Relaxed surfaces of PrVO4 (I41/amd)

Miller indices refer to the conventional cell with roughly a = 7.4 Å, c = 6.5 Å. A slab's termination, or an adsorbate's site, needn't be the most stable one. Unless it was free, the lattice is the bulk crystal's, which may come from another functional.

A (100) slab (24 O, 6 Pr and 6 V atoms), relaxed in r2SCAN:
36
Lattice="6.4797 0 0 0 7.4142 0 0 0 25.6181" pbc="T T F"
O 0.3 1.854 7.845
O 6.18 5.561 7.845
O 4.531 0.535 9.003
O 4.531 3.172 9.003
O 1.948 4.242 9.003
O 1.948 6.879 9.003
V 5.657 1.854 9.064
V 0.823 5.561 9.064
Pr 2.375 1.854 9.163
Pr 4.105 5.561 9.163
O 0.239 1.854 10.442
O 6.241 5.561 10.442
O 2.941 1.854 11.486
O 3.539 5.561 11.486
O 5.108 0.53 12.809
Pr 0.779 1.854 12.809
V 4.031 1.854 12.809
O 5.108 3.177 12.809
O 1.371 4.237 12.809
V 2.449 5.561 12.809
Pr 5.701 5.561 12.809
O 1.371 6.884 12.809
O 2.941 1.854 14.132
O 3.539 5.561 14.132
O 0.239 1.854 15.176
O 6.241 5.561 15.176
Pr 2.375 1.854 16.455
Pr 4.105 5.561 16.455
O 4.531 0.535 16.615
V 5.657 1.854 16.554
O 4.531 3.172 16.615
O 1.948 4.242 16.615
V 0.823 5.561 16.554
O 1.948 6.879 16.615
O 0.3 1.854 17.773
O 6.18 5.561 17.773

A (310) slab (40 O, 10 Pr and 10 V atoms), relaxed in r2SCAN:
60
Lattice="6.4797 0 0 -3.2399 11.7228 0 0 0 28.6188" pbc="T T F"
O 3.684 7.341 7.826
O 1.295 8.721 8.543
O 3.004 3.676 9.036
V 2.482 7.608 8.978
Pr -0.761 7.539 9.139
O 1.402 6.271 9.355
O -1.222 5.308 9.718
O 3.541 0.136 10.184
V 4.108 4.08 10.195
Pr 0.92 4.109 10.285
O 3.546 8.08 10.296
O 5.221 2.808 10.555
O 1.303 1.778 10.83
V 2.418 0.553 11.331
O -0.27 8.335 11.311
Pr 5.617 0.598 11.424
O 3.045 4.506 11.498
O -1.959 11.018 11.706
O 1.877 10.04 12.156
O 0.325 4.854 12.481
Pr -2.432 8.797 12.53
O 3.473 1.019 12.627
V 0.815 8.774 12.569
O 1.911 7.531 12.996
O 4.637 6.522 13.316
O -0.311 1.346 13.62
V -0.772 5.267 13.735
Pr 2.48 5.283 13.741
O -0.273 9.2 13.809
O 4.623 4.016 14.152
O 1.857 3.017 14.467
O 3.513 9.557 14.809
V 0.772 1.767 14.884
Pr 4 1.751 14.878
O 0.311 5.687 14.998
O 1.843 0.512 15.303
O 1.329 11.226 15.623
O 3.007 6.015 15.992
V 2.425 9.983 16.05
O -0.325 2.18 16.138
Pr -0.808 9.96 16.089
O 1.363 8.717 16.462
O -1.281 7.738 16.913
O 3.435 2.528 17.121
Pr 0.862 6.436 17.195
V 4.062 6.481 17.287
O 3.51 10.421 17.307
O -1.303 5.256 17.789
O 1.259 4.226 18.063
Pr 5.56 2.924 18.334
O -0.306 10.677 18.323
V 2.371 2.953 18.424
O 2.939 6.897 18.435
O 1.222 1.726 18.901
O 5.078 0.762 19.264
Pr -2.479 11.217 19.48
O 3.475 3.358 19.583
V 0.758 11.148 19.64
O 1.945 10.035 20.075
O -0.445 11.416 20.793
